Relaxed crystal structures

CaHf2SnS6 (P21/m), relaxed in r2SCAN+rVV10:
{"group": "P2_1/m", "cell": {"a": 8.835, "b": 3.715, "c": 13.646, "beta": 89.79}, "sites": [["Hf", "2e", 0.1815, 0.25, 0.0532], ["Ca", "2e", 0.5268, 0.75, 0.1679], ["S", "2e", 0.9975, 0.75, 0.105], ["S", "2e", 0.3381, 0.75, 0.9749], ["S", "2e", 0.3047, 0.25, 0.2076], ["Hf", "2e", 0.6653, 0.25, 0.4534], ["Sn", "2e", 0.9806, 0.75, 0.3107], ["S", "2e", 0.4851, 0.75, 0.3902], ["S", "2e", 0.8369, 0.75, 0.503], ["S", "2e", 0.7704, 0.25, 0.2783]]}

CaHf2SnS6 (Pmc21), relaxed in r2SCAN+rVV10:
{"group": "Pmc2_1", "cell": {"a": 3.723, "b": 11.37, "c": 10.913}, "sites": [["Hf", "2a", 0, 0.3041, 0.093], ["S", "2b", 0.5, 0.1551, 0.1507], ["S", "2b", 0.5, 0.4529, 0.0756], ["S", "2a", 0, 0.3605, 0.3341], ["Ca", "2b", 0.5, 0.5611, 0.3115], ["Hf", "2b", 0.5, -0.202, 0.879], ["S", "2a", 0, 0.2713, 0.8752], ["S", "2a", 0, -0.0617, 0.9194], ["S", "2b", 0.5, 0.2602, 0.603], ["Sn", "2a", 0, 1.1137, 0.6719]]}

HfSnS3 (Pnma), relaxed in r2SCAN+rVV10:
{"group": "Pnma", "cell": {"a": 11.008, "b": 3.67, "c": 14.474}, "sites": [["Hf", "4c", 0.0841, 0.25, 0.0905], ["Sn", "4c", 0.2403, 0.25, 0.7736], ["S", "4c", 0.2988, 0.25, 0.1517], ["S", "4c", 0.3656, 0.25, 0.4742], ["S", "4c", 0.4759, 0.25, 0.7032]]}

Hf3Sn2S8 (Pbam), relaxed in r2SCAN+rVV10:
{"group": "Pbam", "cell": {"a": 8.933, "b": 19.519, "c": 3.674}, "sites": [["Hf", "2a", 0, 0, 0], ["Hf", "4h", 0.2781, 0.1038, 0.5], ["Sn", "4g", 0.5444, 0.2114, 0], ["S", "4g", 0.0791, 0.1255, 0], ["S", "4g", 0.4637, 0.0812, 0], ["S", "4h", 0.3433, 0.2306, 0.5], ["S", "4h", 0.1917, 0.9782, 0.5]]}

Ca2Hf3S8 (Pbam), relaxed in r2SCAN:
{"group": "Pbam", "cell": {"a": 8.175, "b": 21.007, "c": 3.74}, "sites": [["Hf", "2a", 0, 0, 0], ["Hf", "4h", 0.2638, 0.1156, 0.5], ["Ca", "4g", 0.5036, 0.2463, 0], ["S", "4g", 0.0326, 0.1197, 0], ["S", "4g", 0.4636, 0.1132, 0], ["S", "4h", 0.2516, 0.2378, 0.5], ["S", "4h", 0.2135, 0.996, 0.5]]}

CaHf8Sn7S24 (Pm), relaxed in r2SCAN+rVV10:
{"group": "Pm", "cell": {"a": 9.123, "b": 7.403, "c": 13.782, "beta": 90.07}, "sites": [["Hf", "2c", 0.17, 0.2464, 0.051], ["Ca", "1a", 0.511, 0, 0.1639], ["Sn", "1b", 0.4559, 0.5, 0.1707], ["S", "1a", 0.9882, 0, 0.1062], ["S", "1b", 0.9892, 0.5, 0.1064], ["S", "1a", 0.3287, 0, 0.9867], ["S", "1b", 0.3306, 0.5, 0.9901], ["S", "2c", 0.2813, 0.2421, 0.2124], ["Hf", "1a", 0.842, 0, 0.9479], ["Hf", "1b", 0.8351, 0.5, 0.9524], ["Sn", "2c", 0.5317, 0.2471, 0.8308], ["S", "2c", 0.0096, 0.2537, 0.893], ["S", "2c", 0.6669, 0.2442, 0.0101], ["S", "1a", 0.7237, 0, 0.7837], ["S", "1b", 0.7197, 0.5, 0.7877], ["Hf", "2c", 0.6549, 0.2507, 0.4488], ["Sn", "1a", 0.9569, 0, 0.3243], ["Sn", "1b", 0.953, 0.5, 0.311], ["S", "1a", 0.48, 0, 0.3886], ["S", "1b", 0.48, 0.5, 0.3907], ["S", "1a", 0.8246, 0, 0.5029], ["S", "1b", 0.8251, 0.5, 0.4985], ["S", "2c", 0.7594, 0.2434, 0.2775], ["Hf", "1a", 0.3319, 0, 0.546], ["Hf", "1b", 0.3322, 0.5, 0.5472], ["Sn", "2c", 0.0333, 0.2513, 0.6697], ["S", "2c", 0.5086, 0.249, 0.6051], ["S", "2c", 0.164, 0.2507, 0.4907], ["S", "1a", 0.2215, 0, 0.7131], ["S", "1b", 0.2246, 0.5, 0.7145]]}

Al2SnS4 (I4), relaxed in r2SCAN+rVV10:
{"group": "I4", "cell": {"a": 7.343, "c": 5.933}, "sites": [["Sn", "2a", 0, 0, 0.2], ["Al", "4b", 0, 0.5, 0.2764], ["S", "8c", 0.3271, 0.1558, 0.0267]]}

Al2SnS4 (Cccm), relaxed in r2SCAN+rVV10:
{"group": "Cccm", "cell": {"a": 5.924, "b": 10.25, "c": 10.279}, "sites": [["Al", "8l", 0.0013, 0.2624, 0], ["Sn", "4a", 0, 0, 0.25], ["S", "8k", 0.25, 0.25, 0.1666], ["S", "8l", 0.2317, 0.9156, 0]]}

Al2SnS4 (P4/n), relaxed in r2SCAN+rVV10:
{"group": "P4/n", "origin": 1, "cell": {"a": 7.319, "c": 5.923}, "sites": [["Al", "2a", 0, 0, 0], ["Al", "2b", 0, 0, 0.5], ["Sn", "2c", 0, 0.5, 0.0538], ["S", "8g", 0.1577, 0.1726, 0.248]]}

Al2SnS4 (Pnna), relaxed in r2SCAN+rVV10:
{"group": "Pnna", "cell": {"a": 7.467, "b": 11.736, "c": 7.458}, "sites": [["Al", "4c", 0.25, 0, 0.2146], ["Al", "4d", 0.2178, 0.25, 0.25], ["Sn", "4d", 0.668, 0.25, 0.25], ["S", "8e", 0.0691, 0.1268, 0.0774], ["S", "8e", 0.1037, 0.6252, 0.0997]]}

Al2SnS4 (P43212), relaxed in r2SCAN+rVV10:
{"group": "P4_32_12", "cell": {"a": 7.417, "c": 11.777}, "sites": [["Sn", "4a", 0.0514, 0.0514, 0], ["Al", "8b", -0.0016, 0.5124, -0.0009], ["S", "8b", 0.177, 0.3483, 0.1178], ["S", "8b", 0.3344, 0.8417, 0.1199]]}

Al2SnS4 (Pccn), relaxed in r2SCAN+rVV10:
{"group": "Pccn", "cell": {"a": 5.909, "b": 10.411, "c": 10.536}, "sites": [["Al", "8e", 0.2472, 0.5109, 0.0088], ["Sn", "4c", 0.25, 0.25, 0.2945], ["S", "8e", 0.0155, 0.0044, 0.3375], ["S", "8e", 0.0162, 0.1635, 1.003]]}

Al2SnS4 (Fddd), relaxed in r2SCAN+rVV10:
{"group": "Fddd", "origin": 2, "cell": {"a": 20.406, "b": 20.192, "c": 12.067}, "sites": [["Sn", "8a", 0.125, 0.125, 0.125], ["Sn", "8b", 0.125, 0.125, 0.625], ["Sn", "16e", 0.873, 0.125, 0.125], ["Al", "32h", -0.0005, 0.9881, 0.1226], ["Al", "32h", -0.0001, 0.0537, 0.4161], ["S", "32h", 0.0835, -0.0003, 0.001], ["S", "32h", 0.084, 0, 0.4992], ["S", "32h", -0.0008, 0.078, 0.2355], ["S", "32h", -0.0009, 0.9054, 0.2452]]}
